Relaxed point defects in Al4SiC4 (P63mc)

Each is one defect in a periodic cell, named by the atoms that it adds and removes. Nearby atoms may have rearranged, and its site needn't be the most stable one. Unless it was free, the lattice is the bulk crystal's, which may come from another functional.

One C vacancy (Al56C55Si14, charge +2), loosely relaxed in r2SCAN:
125
Lattice="-6.5517 -5.6739 0 -8.1896 2.837 0 -1.6379 2.837 -21.6899" pbc="T T T"
Al -9.829 0.026 -21.62
Al -11.443 2.819 -21.619
Al -8.222 2.836 -21.619
Al -11.479 -0.949 -19.845
Al -8.172 -0.938 -19.845
Al -13.114 1.874 -19.844
Al -6.545 1.892 -19.848
Al -3.276 1.906 -19.848
Al -8.206 4.748 -19.84
C -8.199 -2.826 -19.525
C -13.111 -0.008 -19.525
C -9.829 0.002 -19.543
C -6.545 0.006 -19.529
C -11.469 2.837 -19.547
C -8.198 2.84 -19.544
C -4.916 2.838 -19.532
Al -9.83 1.893 -19.351
Si -8.194 -2.835 -17.661
Si -13.106 0.008 -17.661
Si -6.56 0.008 -17.662
Si -4.918 2.842 -17.664
Si -9.831 -0.06 -17.63
Si -11.525 2.875 -17.631
Si -8.143 2.873 -17.63
C -14.731 -0.936 -17.075
C -11.465 -0.945 -17.076
C -8.187 -0.948 -17.075
C -13.111 1.905 -17.078
C -9.827 1.899 -17.14
C -6.544 1.902 -17.078
C -3.28 1.901 -17.077
Al -14.738 -0.94 -15.097
Al -11.464 -0.946 -15.097
Al -8.182 -0.945 -15.096
Al -4.914 -0.945 -15.098
Al -9.825 1.892 -15.129
Al -6.545 1.892 -15.099
Al -3.274 1.896 -15.097
C -8.19 -2.837 -14.15
C -13.104 0 -14.151
C -9.827 0.007 -14.164
C -3.27 -0.004 -14.165
C -8.196 2.833 -14.165
C -6.551 0.001 -14.15
C -4.914 2.837 -14.148
Al -13.107 -1.893 -13.115
Al -9.831 -1.895 -13.115
Al -6.556 -1.893 -13.111
Al -11.464 0.945 -13.118
Al -8.198 0.947 -13.118
Al -4.919 0.943 -13.115
Al -9.832 3.774 -13.118
C -13.103 -1.899 -11.214
C -9.826 -1.897 -11.214
C -6.55 -1.898 -11.211
C -11.463 0.939 -11.214
C -8.188 0.94 -11.215
C -4.911 0.939 -11.213
C -1.637 0.939 -11.215
Al -8.187 -2.842 -10.853
Al -13.1 -0.005 -10.853
Al -9.824 -0.005 -10.851
Al -6.55 -0.005 -10.852
Al -3.273 -0.005 -10.852
Al -8.188 2.832 -10.851
Al -4.911 2.832 -10.852
Al -13.103 -1.895 -9.014
Al -9.826 -1.895 -9.014
Al -6.55 -1.895 -9.017
Al -11.464 0.942 -9.016
Al -8.188 0.942 -9.014
Al -4.912 0.941 -9.016
Al -1.637 0.942 -9.016
C -11.463 -2.84 -8.685
C -8.187 -2.839 -8.686
C -13.1 -0.002 -8.685
C -9.825 -0.002 -8.686
C -6.549 -0.002 -8.686
C -3.273 -0.003 -8.682
C -8.188 2.835 -8.685
Si -11.464 -2.843 -6.829
Si -8.186 -2.844 -6.83
Si -4.908 -2.845 -6.829
Si -9.823 -0.005 -6.83
Si -6.546 -0.006 -6.829
Si -3.271 -0.008 -6.826
Si -8.185 2.833 -6.829
C -13.107 -1.899 -6.223
C -9.831 -1.899 -6.228
C -6.554 -1.9 -6.228
C -11.465 0.936 -6.218
C -8.191 0.938 -6.227
C -4.918 0.936 -6.219
C -1.642 0.941 -6.219
Al -13.11 -1.892 -4.274
Al -9.84 -1.896 -4.284
Al -6.551 -1.895 -4.283
Al -3.3 -1.886 -4.268
Al -1.641 0.927 -4.27
Al -8.196 0.951 -4.283
Al -4.907 0.956 -4.27
C -11.47 -2.838 -3.263
C -8.191 -2.822 -3.255
C -4.913 -2.834 -3.258
C -9.82 -0.005 -3.255
C -6.566 -0.005 -3.256
C -3.278 0.003 -3.254
C -8.195 2.841 -3.261
Al -9.821 -3.773 -2.278
Al -6.552 -3.77 -2.28
Al -11.456 -0.951 -2.282
Al -1.633 -0.95 -2.276
Al -8.19 -0.942 -2.334
Al -4.921 -0.937 -2.277
Al -6.561 1.891 -2.282
C -9.811 -3.751 -0.354
C -6.558 -3.727 -0.352
C -11.43 -0.972 -0.355
C -1.625 -0.968 -0.35
C -4.954 -0.925 -0.351
C -6.599 1.876 -0.356
Al -6.574 -5.641 0.001
Al -11.484 -2.865 0.001
Al -4.883 -2.828 0.002
Al -3.275 0.002 -0.001

One C vacancy (Al56C55Si14, charge -2), loosely relaxed in r2SCAN:
125
Lattice="-6.5517 -5.6739 0 -8.1896 2.837 0 -1.6379 2.837 -21.6899" pbc="T T T"
Al -8.188 -2.824 -21.635
Al -13.106 0.008 -21.637
Al -9.82 0.01 -21.635
Al -6.55 0.009 -21.635
Al -11.461 2.847 -21.636
Al -8.183 2.841 -21.636
Al -4.908 2.854 -21.635
Al -11.46 -0.927 -19.778
Al -13.098 1.897 -19.79
Al -9.819 1.9 -19.781
Al -6.538 1.899 -19.781
Al -3.273 1.901 -19.783
Al -8.191 4.731 -19.778
Al -8.182 -0.937 -19.73
C -8.189 -2.833 -19.454
C -13.11 0.006 -19.501
C -9.823 0.012 -19.451
C -6.54 0.009 -19.461
C -11.461 2.843 -19.512
C -8.18 2.836 -19.504
C -4.905 2.855 -19.502
Si -13.138 -0.005 -17.623
Si -6.382 0.088 -17.556
Si -8.159 2.825 -17.624
Si -11.464 2.851 -17.63
Si -4.909 2.888 -17.623
Si -8.202 -3 -17.55
Si -9.968 0.105 -17.546
C -14.711 -1.035 -17.054
C -11.55 -0.902 -17.055
C -3.342 1.833 -17.051
C -12.998 1.883 -17.053
C -9.847 2.001 -17.054
C -6.475 1.971 -17.056
Al -8.173 -0.935 -16.371
Al -14.771 -0.958 -15.085
Al -11.46 -0.916 -15.085
Al -4.923 -0.929 -15.085
Al -9.832 1.873 -15.083
Al -6.526 1.868 -15.091
Al -3.254 1.897 -15.081
C -8.199 -2.946 -14.077
C -13.14 -0.007 -14.13
C -6.468 0.047 -14.095
C -3.279 -0.007 -14.101
C -9.921 0.055 -14.076
C -8.177 2.805 -14.13
C -4.9 2.854 -14.128
Al -13.111 -1.9 -13.154
Al -6.655 -1.851 -13.23
Al -9.745 -1.841 -13.225
Al -8.189 0.832 -13.232
Al -11.505 0.955 -13.121
Al -4.889 0.965 -13.124
Al -9.834 3.743 -13.118
C -9.819 -1.896 -11.255
C -6.565 -1.897 -11.258
C -8.19 0.921 -11.259
C -13.106 -1.903 -11.224
C -11.485 0.938 -11.194
C -4.904 0.946 -11.197
C -1.635 0.917 -11.192
Al -8.19 -2.853 -10.92
Al -11.453 -2.831 -10.91
Al -13.126 -0.007 -10.911
Al -9.833 -0.006 -10.922
Al -6.547 -0.008 -10.918
Al -3.277 -0.011 -10.861
Al -8.183 2.805 -10.912
Al -13.105 -1.9 -9.058
Al -9.821 -1.895 -9.063
Al -6.561 -1.895 -9.06
Al -11.476 0.93 -9.053
Al -8.191 0.927 -9.061
Al -4.917 0.948 -9.05
Al -1.629 0.932 -9.053
C -11.46 -2.833 -8.685
C -8.19 -2.846 -8.685
C -13.116 -0.009 -8.685
C -9.829 -0.006 -8.685
C -6.55 -0.006 -8.685
C -3.276 -0.008 -8.679
C -8.183 2.819 -8.685
Si -11.459 -2.841 -6.828
Si -8.185 -2.846 -6.828
Si -4.918 -2.849 -6.828
Si -9.822 -0.01 -6.828
Si -6.548 -0.01 -6.826
Si -3.272 -0.013 -6.827
Si -8.183 2.823 -6.828
C -13.107 -1.904 -6.208
C -9.829 -1.902 -6.208
C -6.556 -1.902 -6.207
C -11.471 0.93 -6.211
C -8.192 0.934 -6.207
C -4.915 0.937 -6.211
C -1.64 0.934 -6.211
Al -13.107 -1.893 -4.247
Al -9.831 -1.892 -4.248
Al -6.554 -1.893 -4.247
Al -3.279 -1.894 -4.249
Al -8.192 0.943 -4.247
Al -4.916 0.946 -4.249
Al -1.638 0.946 -4.249
C -11.464 -2.835 -3.261
C -8.187 -2.835 -3.262
C -4.913 -2.836 -3.261
C -9.826 0.002 -3.262
C -6.549 0.002 -3.261
C -3.273 0.003 -3.263
C -8.188 2.839 -3.26
Al -9.82 -3.774 -2.239
Al -6.544 -3.777 -2.235
Al -11.46 -0.94 -2.239
Al -8.182 -0.942 -2.239
Al -4.904 -0.942 -2.239
Al -1.63 -0.94 -2.239
Al -6.547 1.895 -2.238
C -9.822 -3.765 -0.33
C -6.546 -3.771 -0.322
C -11.463 -0.935 -0.332
C -8.184 -0.938 -0.333
C -4.904 -0.936 -0.331
C -1.632 -0.932 -0.332
C -6.552 1.9 -0.33

One C vacancy (Al56C55Si14, charge +1, atomic moments summing to 0.3 μB), relaxed in r2SCAN:
125
Lattice="-6.5517 -5.6739 0 -8.1896 2.837 0 -1.6379 2.837 -21.6899" pbc="T T T"
Al -9.827 0.132 -21.611
Al -11.354 2.769 -21.602
Al -8.307 2.793 -21.604
Al -11.468 -0.942 -19.854
Al -8.181 -0.932 -19.854
Al -13.108 1.882 -19.852
Al -6.551 1.903 -19.854
Al -3.279 1.9 -19.854
Al -8.204 4.744 -19.848
C -8.199 -2.824 -19.523
C -13.109 -0.005 -19.522
C -9.829 -0.009 -19.503
C -6.547 0.009 -19.526
C -11.484 2.847 -19.504
C -4.916 2.842 -19.53
C -8.186 2.851 -19.504
Al -9.832 1.897 -19.443
Si -8.196 -2.828 -17.658
Si -13.108 0.008 -17.658
Si -6.555 0.01 -17.66
Si -4.918 2.844 -17.661
Si -9.831 -0.048 -17.625
Si -11.517 2.873 -17.625
Si -8.153 2.872 -17.625
C -14.735 -0.929 -17.059
C -11.468 -0.943 -17.06
C -8.181 -0.943 -17.06
C -13.11 1.902 -17.059
C -9.827 1.9 -17.112
C -6.543 1.902 -17.062
C -3.279 1.908 -17.059
Al -14.738 -0.936 -15.093
Al -11.466 -0.948 -15.093
Al -8.18 -0.945 -15.094
Al -4.915 -0.947 -15.093
Al -9.824 1.893 -15.122
Al -6.544 1.892 -15.095
Al -3.273 1.9 -15.092
C -8.19 -2.836 -14.132
C -13.104 0 -14.132
C -9.827 0.004 -14.147
C -6.55 0 -14.132
C -3.272 -0.003 -14.146
C -8.194 2.835 -14.147
C -4.915 2.836 -14.131
Al -13.108 -1.894 -13.111
Al -9.832 -1.895 -13.11
Al -6.555 -1.894 -13.106
Al -11.464 0.944 -13.114
Al -8.198 0.947 -13.115
Al -4.919 0.942 -13.11
Al -9.832 3.775 -13.114
C -13.104 -1.9 -11.209
C -9.827 -1.899 -11.209
C -6.551 -1.9 -11.205
C -11.464 0.937 -11.21
C -8.19 0.938 -11.211
C -4.913 0.937 -11.208
C -1.637 0.937 -11.211
Al -13.101 -0.007 -10.85
Al -4.912 2.83 -10.85
Al -8.188 -2.845 -10.85
Al -9.825 -0.007 -10.848
Al -6.551 -0.007 -10.849
Al -3.273 -0.007 -10.848
Al -8.189 2.829 -10.848
Al -13.104 -1.897 -9.017
Al -9.827 -1.897 -9.013
Al -6.551 -1.898 -9.014
Al -11.466 0.94 -9.014
Al -8.189 0.939 -9.012
Al -4.913 0.94 -9.015
Al -1.637 0.938 -9.014
C -11.465 -2.841 -8.69
C -8.189 -2.844 -8.691
C -13.101 -0.006 -8.69
C -9.827 -0.004 -8.69
C -6.549 -0.005 -8.69
C -3.274 -0.005 -8.69
C -8.187 2.832 -8.69
Si -8.187 -2.852 -6.833
Si -11.463 -2.844 -6.832
Si -4.91 -2.846 -6.832
Si -9.827 -0.005 -6.832
Si -6.542 -0.008 -6.832
Si -3.274 -0.01 -6.832
Si -8.184 2.828 -6.831
C -13.107 -1.901 -6.221
C -9.831 -1.9 -6.243
C -6.557 -1.903 -6.242
C -11.474 0.937 -6.231
C -8.191 0.934 -6.241
C -4.912 0.94 -6.232
C -1.642 0.927 -6.233
Al -13.109 -1.893 -4.26
Al -9.845 -1.902 -4.298
Al -6.545 -1.9 -4.296
Al -3.294 -1.887 -4.275
Al -1.641 0.927 -4.278
Al -8.197 0.953 -4.294
Al -4.906 0.952 -4.276
C -11.463 -2.839 -3.269
C -8.187 -2.846 -3.317
C -4.917 -2.834 -3.266
C -9.836 0.006 -3.314
C -6.546 0.008 -3.312
C -3.276 -0.002 -3.261
C -8.195 2.835 -3.268
Al -8.189 -0.945 -2.367
Al -9.799 -3.763 -2.281
Al -6.57 -3.758 -2.28
Al -11.435 -0.941 -2.28
Al -4.935 -0.928 -2.279
Al -9.821 1.865 -2.276
Al -6.563 1.869 -2.281
C -9.788 -3.733 -0.353
C -6.573 -3.708 -0.35
C -11.409 -0.963 -0.35
C -6.604 1.86 -0.353
C -1.624 -0.991 -0.348
C -4.976 -0.909 -0.349
Al -6.58 -5.637 -0.006
Al -11.481 -2.867 -0.007
Al -4.88 -2.82 -0.006
Al -3.275 0.005 -0.007

One C vacancy (Al56C55Si14, charge -1, atomic moments summing to 0.5 μB), loosely relaxed in r2SCAN:
125
Lattice="-6.5517 -5.6739 0 -8.1896 2.837 0 -1.6379 2.837 -21.6899" pbc="T T T"
Al -16.367 0.001 -21.664
Al -13.093 -0.004 -21.653
Al -9.817 0 -21.654
Al -6.542 -0.003 -21.665
Al -11.451 2.841 -21.651
Al -8.182 2.828 -21.65
Al -4.904 2.844 -21.649
Al -11.446 -0.941 -19.787
Al -8.177 -0.948 -19.768
Al -13.084 1.883 -19.821
Al -9.814 1.882 -19.791
Al -6.538 1.887 -19.805
Al -3.265 1.898 -19.809
Al -8.173 4.72 -19.812
C -8.172 -2.843 -19.452
C -13.095 -0.004 -19.506
C -6.532 -0.01 -19.451
C -11.452 2.839 -19.512
C -8.176 2.825 -19.506
C -4.903 2.839 -19.503
C -9.807 -0.005 -19.43
Si -8.145 -3.006 -17.584
Si -13.117 -0.019 -17.638
Si -6.349 0.055 -17.594
Si -8.161 2.807 -17.636
Si -11.441 2.858 -17.642
Si -4.904 2.869 -17.634
Si -9.935 0.079 -17.522
C -14.691 -1.034 -17.055
C -6.496 1.918 -17.052
C -11.545 -0.933 -17.047
C -12.999 1.889 -17.048
C -3.306 1.87 -17.049
C -9.842 1.985 -17.047
Al -8.177 -0.954 -16.106
Al -14.761 -0.949 -15.09
Al -11.479 -0.915 -15.077
Al -4.923 -0.929 -15.082
Al -9.844 1.885 -15.077
Al -6.543 1.887 -15.085
Al -3.275 1.904 -15.08
C -6.522 0.035 -14.15
C -8.21 -2.886 -14.141
C -13.146 0.006 -14.131
C -3.293 0.01 -14.108
C -9.927 0.059 -14.085
C -8.19 2.824 -14.132
C -4.916 2.857 -14.13
Al -9.765 -1.827 -13.208
Al -6.659 -1.843 -13.216
Al -8.21 0.848 -13.211
Al -13.121 -1.889 -13.136
Al -11.51 0.962 -13.111
Al -4.912 0.97 -13.127
Al -9.842 3.765 -13.126
C -9.827 -1.888 -11.252
C -6.57 -1.888 -11.258
C -8.197 0.932 -11.254
C -13.112 -1.893 -11.217
C -11.489 0.947 -11.192
C -1.642 0.935 -11.206
C -4.917 0.95 -11.207
Al -11.46 -2.826 -10.898
Al -8.196 -2.838 -10.896
Al -13.13 0.003 -10.895
Al -9.838 0.002 -10.903
Al -6.557 -0.002 -10.896
Al -3.283 0 -10.86
Al -8.192 2.818 -10.901
Al -13.11 -1.892 -9.049
Al -9.829 -1.887 -9.047
Al -6.564 -1.888 -9.043
Al -11.479 0.941 -9.045
Al -8.197 0.939 -9.047
Al -1.636 0.942 -9.043
Al -4.923 0.953 -9.041
C -11.466 -2.828 -8.685
C -8.195 -2.837 -8.685
C -13.118 0 -8.683
C -9.834 0.002 -8.683
C -6.556 0.002 -8.683
C -3.28 0.002 -8.681
C -8.19 2.83 -8.685
Si -11.463 -2.837 -6.825
Si -8.189 -2.841 -6.824
Si -4.917 -2.842 -6.825
Si -9.826 -0.006 -6.824
Si -6.552 -0.005 -6.823
Si -3.275 -0.003 -6.825
Si -8.185 2.829 -6.825
C -13.109 -1.897 -6.21
C -9.832 -1.899 -6.21
C -6.558 -1.898 -6.21
C -11.472 0.939 -6.212
C -8.195 0.939 -6.209
C -4.92 0.941 -6.212
C -1.641 0.938 -6.213
Al -13.106 -1.894 -4.25
Al -9.83 -1.895 -4.252
Al -6.553 -1.895 -4.251
Al -3.277 -1.894 -4.253
Al -4.915 0.943 -4.253
Al -1.638 0.943 -4.254
Al -8.192 0.941 -4.25
C -11.462 -2.838 -3.257
C -8.185 -2.839 -3.259
C -4.911 -2.838 -3.256
C -9.825 -0.001 -3.257
C -6.548 -0.001 -3.256
C -3.273 0 -3.258
C -8.186 2.837 -3.255
Al -9.816 -3.78 -2.247
Al -6.544 -3.781 -2.244
Al -11.456 -0.946 -2.247
Al -8.182 -0.948 -2.247
Al -4.903 -0.945 -2.247
Al -1.63 -0.944 -2.247
Al -6.543 1.89 -2.247
C -9.814 -3.777 -0.332
C -6.54 -3.781 -0.318
C -8.18 -0.95 -0.333
C -11.455 -0.944 -0.332
C -4.899 -0.948 -0.33
C -1.625 -0.939 -0.332
C -6.542 1.888 -0.331

One Al vacancy (Al55C56Si14, charge -3), relaxed in r2SCAN:
125
Lattice="-6.5517 -5.6739 0 -8.1896 2.837 0 -1.6379 2.837 -21.6899" pbc="T T T"
Al -13.106 0.007 -21.666
Al -11.468 2.843 -21.667
Al -8.193 2.843 -21.664
Al -4.916 2.843 -21.665
Al -8.191 -2.779 -21.622
Al -9.787 -0.02 -21.622
Al -6.598 -0.02 -21.623
Al -11.472 -0.934 -19.815
Al -13.1 1.896 -19.818
Al -9.832 1.901 -19.819
Al -6.544 1.897 -19.815
Al -3.279 1.893 -19.821
Al -8.194 4.726 -19.814
C -8.194 -2.861 -19.53
Al -8.191 -0.939 -19.468
C -13.114 0.003 -19.503
C -9.855 0.02 -19.529
C -6.527 0.016 -19.531
C -11.468 2.842 -19.506
C -8.187 2.834 -19.504
C -4.913 2.848 -19.504
Si -8.197 -2.814 -17.62
Si -13.111 0.005 -17.621
Si -9.819 0.002 -17.62
Si -6.57 -0.001 -17.621
Si -11.469 2.846 -17.627
Si -8.192 2.841 -17.622
Si -4.917 2.844 -17.623
C -8.192 -0.933 -17.302
C -14.747 -0.94 -17.052
C -11.467 -0.937 -17.051
C -6.545 1.896 -17.05
C -13.099 1.901 -17.044
C -9.827 1.905 -17.047
C -3.272 1.898 -17.044
Al -14.794 -0.925 -15.071
Al -11.423 -0.906 -15.071
Al -4.957 -0.908 -15.063
Al -9.824 1.835 -15.063
Al -6.53 1.831 -15.07
Al -3.22 1.923 -15.061
C -13.138 -0.005 -14.133
C -3.272 -0.003 -14.114
C -8.173 2.807 -14.133
C -4.892 2.858 -14.131
C -8.193 -2.985 -14.009
C -9.957 0.081 -14.006
C -6.413 0.082 -14.002
Al -13.106 -1.897 -13.173
Al -9.721 -1.825 -13.236
Al -6.668 -1.835 -13.236
Al -8.182 0.816 -13.24
Al -11.518 0.967 -13.111
Al -4.863 0.983 -13.109
Al -9.828 3.725 -13.109
C -9.812 -1.887 -11.255
C -6.562 -1.892 -11.255
C -8.183 0.925 -11.257
C -13.1 -1.899 -11.233
C -11.493 0.948 -11.18
C -1.628 0.91 -11.179
C -4.886 0.961 -11.179
Al -8.187 -2.856 -10.95
Al -9.835 0.005 -10.955
Al -6.531 0.002 -10.957
Al -11.445 -2.819 -10.918
Al -13.126 -0.004 -10.92
Al -8.174 2.807 -10.921
Al -3.271 -0.005 -10.848
Al -13.101 -1.895 -9.064
Al -9.81 -1.885 -9.085
Al -6.562 -1.885 -9.085
Al -11.474 0.932 -9.062
Al -8.186 0.925 -9.087
Al -1.621 0.938 -9.06
Al -4.914 0.957 -9.064
C -11.452 -2.823 -8.691
C -8.185 -2.841 -8.688
C -13.117 -0.004 -8.691
C -9.825 0 -8.69
C -6.544 0.001 -8.687
C -3.272 -0.002 -8.681
C -8.175 2.819 -8.691
Si -11.453 -2.835 -6.839
Si -8.184 -2.842 -6.838
Si -4.917 -2.842 -6.839
Si -9.819 -0.006 -6.839
Si -6.544 -0.007 -6.838
Si -3.269 -0.008 -6.836
Si -8.177 2.82 -6.839
C -13.102 -1.9 -6.222
C -9.829 -1.896 -6.217
C -6.555 -1.898 -6.218
C -11.467 0.936 -6.221
C -8.189 0.932 -6.216
C -4.912 0.942 -6.214
C -1.635 0.934 -6.224
Al -13.099 -1.897 -4.268
Al -9.831 -1.892 -4.261
Al -6.556 -1.884 -4.265
Al -3.278 -1.895 -4.263
Al -8.194 0.94 -4.26
Al -4.917 0.945 -4.253
Al -1.645 0.938 -4.27
C -11.467 -2.835 -3.274
C -8.198 -2.833 -3.299
C -4.906 -2.831 -3.298
C -9.828 0 -3.273
C -6.552 -0.002 -3.273
C -3.272 0 -3.277
C -8.187 2.828 -3.299
Al -6.548 -3.781 -2.304
Al -9.813 -3.775 -2.25
Al -8.185 -0.955 -2.248
Al -4.909 -0.953 -2.249
Al -11.471 -0.937 -2.25
Al -1.624 -0.937 -2.25
Al -6.556 1.9 -2.248
C -6.553 -3.775 -0.438
C -9.822 -3.772 -0.345
C -11.474 -0.935 -0.345
C -8.191 -0.947 -0.344
C -4.915 -0.945 -0.344
C -1.633 -0.933 -0.345
C -6.558 1.903 -0.344

One Al vacancy (Al55C56Si14, charge -2, atomic moments summing to 0.5 μB), loosely relaxed in r2SCAN:
125
Lattice="-6.5517 -5.6739 0 -8.1896 2.837 0 -1.6379 2.837 -21.6899" pbc="T T T"
Al -8.191 -2.83 -21.665
Al -13.106 0.004 -21.662
Al -9.828 0.005 -21.665
Al -6.556 0.003 -21.665
Al -11.469 2.842 -21.662
Al -8.191 2.841 -21.662
Al -4.916 2.842 -21.662
Al -11.469 -0.942 -19.811
Al -8.19 -0.943 -19.807
Al -13.101 1.894 -19.814
Al -9.828 1.898 -19.813
Al -6.551 1.898 -19.812
Al -3.28 1.893 -19.814
Al -8.187 4.729 -19.809
C -8.192 -2.841 -19.519
C -13.106 0.004 -19.503
C -9.833 0.006 -19.518
C -6.548 0.005 -19.519
C -11.467 2.839 -19.505
C -8.191 2.838 -19.504
C -4.915 2.841 -19.505
Si -8.195 -2.857 -17.632
Si -13.111 0.01 -17.622
Si -9.849 0.013 -17.632
Si -6.536 0.02 -17.632
Si -11.466 2.846 -17.624
Si -8.197 2.841 -17.623
Si -4.917 2.846 -17.624
C -8.187 -0.94 -17.27
C -14.74 -0.941 -17.052
C -11.467 -0.935 -17.051
C -6.547 1.9 -17.053
C -13.097 1.905 -17.046
C -9.829 1.895 -17.045
C -3.275 1.898 -17.045
Al -14.786 -0.93 -15.062
Al -11.429 -0.907 -15.063
Al -4.95 -0.91 -15.055
Al -9.826 1.842 -15.053
Al -6.528 1.84 -15.063
Al -3.228 1.919 -15.054
C -13.136 -0.004 -14.142
C -3.272 -0.001 -14.121
C -8.172 2.809 -14.142
C -4.894 2.858 -14.14
C -8.193 -2.975 -14.032
C -9.949 0.075 -14.026
C -6.422 0.077 -14.026
Al -13.107 -1.895 -13.166
Al -9.722 -1.825 -13.23
Al -6.669 -1.833 -13.231
Al -8.182 0.816 -13.234
Al -11.511 0.963 -13.111
Al -4.871 0.98 -13.109
Al -9.826 3.733 -13.109
C -9.813 -1.887 -11.255
C -6.562 -1.891 -11.256
C -8.183 0.926 -11.257
C -13.101 -1.898 -11.232
C -11.489 0.948 -11.184
C -1.629 0.914 -11.183
C -4.888 0.96 -11.183
Al -8.187 -2.853 -10.938
Al -11.446 -2.819 -10.913
Al -13.125 -0.002 -10.916
Al -9.833 0.004 -10.942
Al -6.534 0.001 -10.942
Al -8.175 2.808 -10.916
Al -3.271 -0.005 -10.849
Al -13.101 -1.895 -9.062
Al -9.812 -1.885 -9.077
Al -6.56 -1.886 -9.077
Al -11.474 0.934 -9.059
Al -8.186 0.929 -9.078
Al -1.622 0.939 -9.058
Al -4.913 0.957 -9.059
C -11.454 -2.823 -8.687
C -8.185 -2.84 -8.686
C -13.115 -0.003 -8.687
C -9.826 0.001 -8.685
C -6.545 0.001 -8.685
C -3.271 -0.002 -8.677
C -8.177 2.822 -8.686
Si -11.455 -2.835 -6.836
Si -8.181 -2.839 -6.836
Si -4.915 -2.845 -6.836
Si -9.818 -0.006 -6.835
Si -6.547 -0.007 -6.835
Si -3.269 -0.007 -6.833
Si -8.181 2.825 -6.835
C -13.105 -1.901 -6.212
C -9.827 -1.898 -6.21
C -6.551 -1.899 -6.209
C -11.468 0.934 -6.215
C -8.19 0.938 -6.209
C -4.914 0.94 -6.215
C -1.638 0.939 -6.215
Al -13.107 -1.894 -4.26
Al -9.832 -1.893 -4.259
Al -6.555 -1.893 -4.259
Al -3.28 -1.895 -4.263
Al -8.193 0.944 -4.258
Al -4.918 0.945 -4.263
Al -1.641 0.945 -4.263
C -11.466 -2.837 -3.264
C -8.191 -2.835 -3.265
C -4.912 -2.837 -3.265
C -9.828 0.001 -3.263
C -6.551 0.001 -3.263
C -3.276 0.001 -3.265
C -8.191 2.837 -3.264
Al -9.823 -3.78 -2.255
Al -6.548 -3.78 -2.26
Al -11.462 -0.944 -2.255
Al -8.186 -0.942 -2.254
Al -4.909 -0.944 -2.256
Al -1.635 -0.943 -2.254
Al -6.549 1.894 -2.255
C -6.553 -3.776 -0.353
C -9.828 -3.776 -0.344
C -11.466 -0.941 -0.344
C -8.191 -0.938 -0.343
C -4.915 -0.94 -0.345
C -1.639 -0.939 -0.343
C -6.552 1.897 -0.344

One Si vacancy (Al56C56Si13, charge -4), loosely relaxed in r2SCAN:
125
Lattice="-6.5517 -5.6739 0 -8.1896 2.837 0 -1.6379 2.837 -21.6899" pbc="T T T"
Al -8.192 -2.829 -21.627
Al -13.185 -0.046 -21.604
Al -9.742 -0.028 -21.601
Al -6.648 -0.045 -21.604
Al -4.824 2.795 -21.604
Al -11.479 2.948 -21.6
Al -8.194 2.957 -21.602
Al -11.455 -0.936 -19.836
Al -13.111 1.891 -19.838
Al -9.834 1.911 -19.835
Al -6.553 1.9 -19.839
C -8.193 -2.834 -19.695
C -13.104 -0.006 -19.474
C -9.817 0.016 -19.475
C -6.559 0.001 -19.476
C -4.909 2.844 -19.475
C -11.482 2.85 -19.473
C -8.194 2.852 -19.476
Al -8.191 -1.062 -19.203
Al -3.172 1.962 -19.187
Al -8.294 4.8 -19.195
Si -13.03 -0.038 -17.608
Si -9.824 0.098 -17.608
Si -6.522 0.058 -17.611
Si -11.558 2.809 -17.608
Si -8.167 2.792 -17.613
Si -4.983 2.846 -17.613
C -14.463 -1.108 -17.071
C -8.177 -0.619 -17.068
C -3.573 1.745 -17.069
C -11.376 -0.902 -17.027
C -13.126 1.82 -17.026
C -6.557 1.902 -17.04
C -9.888 1.963 -17.029
Al -8.186 -0.962 -15.227
Al -14.737 -0.936 -15.224
Al -3.261 1.902 -15.228
Al -11.468 -0.94 -15.11
Al -4.902 -0.931 -15.11
Al -9.816 1.88 -15.111
Al -6.549 1.891 -15.125
C -8.189 -2.84 -14.154
C -13.104 0.003 -14.091
C -9.829 -0.005 -14.094
C -6.535 -0.001 -14.1
C -3.269 -0.004 -14.093
C -8.194 2.824 -14.1
C -4.918 2.849 -14.1
Al -13.126 -1.888 -13.152
Al -9.827 -1.897 -13.168
Al -6.556 -1.898 -13.169
Al -8.187 0.919 -13.153
Al -4.896 0.958 -13.153
Al -9.828 3.784 -13.168
Al -11.469 0.943 -13.135
C -13.105 -1.899 -11.225
C -9.823 -1.901 -11.236
C -6.552 -1.9 -11.236
C -11.463 0.938 -11.215
C -8.186 0.935 -11.225
C -4.909 0.941 -11.226
C -1.634 0.941 -11.235
Al -8.187 -2.844 -10.887
Al -13.103 -0.007 -10.891
Al -9.822 -0.01 -10.89
Al -6.545 -0.008 -10.897
Al -3.269 -0.004 -10.89
Al -8.189 2.828 -10.892
Al -4.911 2.835 -10.892
Al -6.55 -1.895 -9.054
Al -11.464 0.941 -9.056
Al -4.911 0.942 -9.057
Al -13.103 -1.896 -9.047
Al -9.826 -1.897 -9.049
Al -8.186 0.939 -9.048
Al -1.635 0.941 -9.044
C -11.462 -2.841 -8.72
C -8.185 -2.839 -8.72
C -13.101 -0.001 -8.717
C -9.825 -0.005 -8.719
C -6.545 -0.005 -8.718
C -3.273 -0.004 -8.718
C -8.187 2.832 -8.714
Si -11.457 -2.843 -6.852
Si -8.186 -2.84 -6.851
Si -4.907 -2.842 -6.85
Si -9.821 -0.01 -6.852
Si -6.543 -0.008 -6.85
Si -3.272 -0.007 -6.851
Si -8.184 2.83 -6.844
C -13.096 -1.894 -6.273
C -9.829 -1.899 -6.268
C -6.552 -1.902 -6.258
C -11.463 0.939 -6.259
C -8.19 0.929 -6.273
C -4.917 0.938 -6.258
C -1.647 0.943 -6.274
Al -13.08 -1.88 -4.297
Al -9.83 -1.892 -4.274
Al -6.557 -1.868 -4.267
Al -3.295 -1.907 -4.27
Al -8.193 0.917 -4.296
Al -4.893 0.935 -4.269
Al -1.661 0.962 -4.298
C -11.45 -2.824 -3.358
C -8.205 -2.829 -3.357
C -4.896 -2.83 -3.354
C -9.823 -0.017 -3.357
C -6.551 -0.016 -3.353
C -3.288 0.012 -3.357
C -8.188 2.839 -3.445
Al -6.548 -3.795 -2.356
Al -1.619 -0.935 -2.358
Al -6.555 1.906 -2.358
Al -9.813 -3.778 -2.205
Al -11.462 -0.943 -2.203
Al -8.185 -0.933 -2.203
Al -4.906 -0.94 -2.198
C -6.561 -3.781 -0.529
C -1.63 -0.931 -0.53
C -6.559 1.914 -0.532
C -9.82 -3.773 -0.299
C -11.474 -0.938 -0.297
C -8.193 -0.922 -0.298
C -4.915 -0.933 -0.292
